Relaxed crystal structures

Ba3Mo2O9 (R-3m), relaxed in HSE06:
{"group": "R-3m", "cell": {"a": 5.73, "c": 20.801}, "sites": [["Ba", "3a", 0, 0, 0], ["Ba", "6c", 0, 0, 0.2166], ["Mo", "6c", 0, 0, 0.3955], ["O", "9e", 0.5, 0, 0], ["O", "18h", 0.1763, 0.8237, 0.104]]}

Ba3Mo2O9 (Cm), relaxed in HSE06:
{"group": "Cm", "cell": {"a": 10.179, "b": 5.762, "c": 7.804, "beta": 116.56}, "sites": [["Ba", "2a", 0, 0, 0], ["Ba", "2a", 0.2182, 0, 0.6382], ["Ba", "2a", 0.7898, 0, 0.3594], ["Mo", "2a", 0.3954, 0, 0.1982], ["Mo", "2a", 0.6118, 0, 0.8154], ["O", "2a", 0.4329, 0, -0.0109], ["O", "4b", 0.224, 0.2765, 0.0136], ["O", "2a", 0.2699, 0, 0.3066], ["O", "4b", 0.01, 0.2629, 0.3194], ["O", "2a", 0.718, 0, 0.6886], ["O", "4b", 0.9799, 0.2699, 0.6988]]}
